Crystal record: Nb4Cr2RuPd (Pm)

Nb4Cr2RuPd was modelled from V6RuPd (Pm-3; itself a constructed crystal) by replacing V by Cr, then replacing 66.7% of the Cr by Nb in an ordered pattern.

We optimised the atoms and lattice with plane-wave PBEsol in GPAW, keeping the symmetry. We then ran r2SCAN (VASP) on the result. For comparison we relaxed it with the machine-learned potential PET-OMat-S.

Computing times, on virtual CPUs of a shared Intel Xeon server
Method | k-points | One run
PBEsol (GPAW) | 9×9×9 | 12 min on 8 CPUs
r2SCAN (VASP) | 9×9×9 | not given
rMS-RPBEl (VASP) | 9×9×9 | not given
PET-OMat-S | n/a | under 1 s on 1 CPU
One run is the wall time to compute the 8-atom cell from scratch, at fixed geometry with those k-points, plus any analysis of its bands, orbitals and charges, which differs between methods.

The density of states is a broadened average over interpolated bands, and can be 20% or more from the value at the Fermi level itself. Bulk Nb4Cr2RuPd was computed with parallel spins. At its relaxed geometry under PBEsol, one antiparallel start ends within 15 meV per magnetic atom, so the true order is left open.

Property | PBEsol | PET-OMat-S | r2SCAN
Formation energy (eV/atom) | −0.033 | 0.003 | n/a
Spin moment per atom (μB) | 0.26 | n/a | 0.38
Volume per atom (Å³) | 15.30 | 15.84 | n/a
Bulk modulus (GPa) | n/a | 202 | n/a
Density of states within 0.4 eV of E_F (states/eV per atom) | 0.98 | n/a | 0.75

It has no band gap in PBEsol, and the states at the Fermi level are mainly Cr d and Nb d.

At 0 K, PET-OMat-S finds no imaginary vibration in a supercell of 64 atoms. Its PBEsol energy of mixing from Cr6RuPd and Nb6RuPd in the Pm-3 structure is +48 meV/atom.

Monoclinic, Pm (No. 6), with a = 4.932 Å, b = 5.017 Å, c = 4.946 Å, β = 90.2°
Nb 2c (0.492, 0.247, 0.991), 1b (0.005, 1/2, 0.252), 1a (0.761, 0, 0.502)
Cr 1b (0.004, 1/2, 0.757), 1a (0.252, 0, 0.507)
Ru 1a (0.995, 0, 0.001)
Pd 1b (0.498, 1/2, 0.499)